Relaxed crystal structures

Cs2CuO2 (Imma), relaxed in r2SCAN:
{"group": "Imma", "cell": {"a": 7.137, "b": 5.964, "c": 10.201}, "sites": [["Cu", "4e", 0, 0.25, 0.9876], ["Cs", "4c", 0.25, 0.25, 0.25], ["Cs", "4e", 0, 0.25, 0.616], ["O", "8f", 0.1833, 0, 0]]}

Pb4CuO5 (P422), relaxed in r2SCAN:
{"group": "P422", "cell": {"a": 8.413, "c": 5.765}, "sites": [["Cu", "1a", 0, 0, 0], ["Cu", "1b", 0, 0, 0.5], ["Pb", "8p", 0.349, 0.162, 0.2496], ["O", "4j", 0.1595, 0.1595, 0], ["O", "4n", 0.2346, 0, 0.5], ["O", "2e", 0.5, 0, 0]]}

Ba3CuPdO5 (Cmmm), relaxed in r2SCAN:
{"group": "Cmmm", "cell": {"a": 4.023, "b": 22.529, "c": 7.859}, "sites": [["Ba", "2a", 0, 0, 0], ["Ba", "2d", 0, 0, 0.5], ["Ba", "8n", 0, 0.3754, 0.2452], ["Cu", "4i", 0, 0.2052, 0], ["Pd", "4j", 0, 0.2005, 0.5], ["O", "4l", 0, 0.5, 0.2445], ["O", "4i", 0, 0.1202, 0], ["O", "4i", 0, 0.2891, 0], ["O", "4j", 0, 0.1124, 0.5], ["O", "4j", 0, 0.2908, 0.5]]}
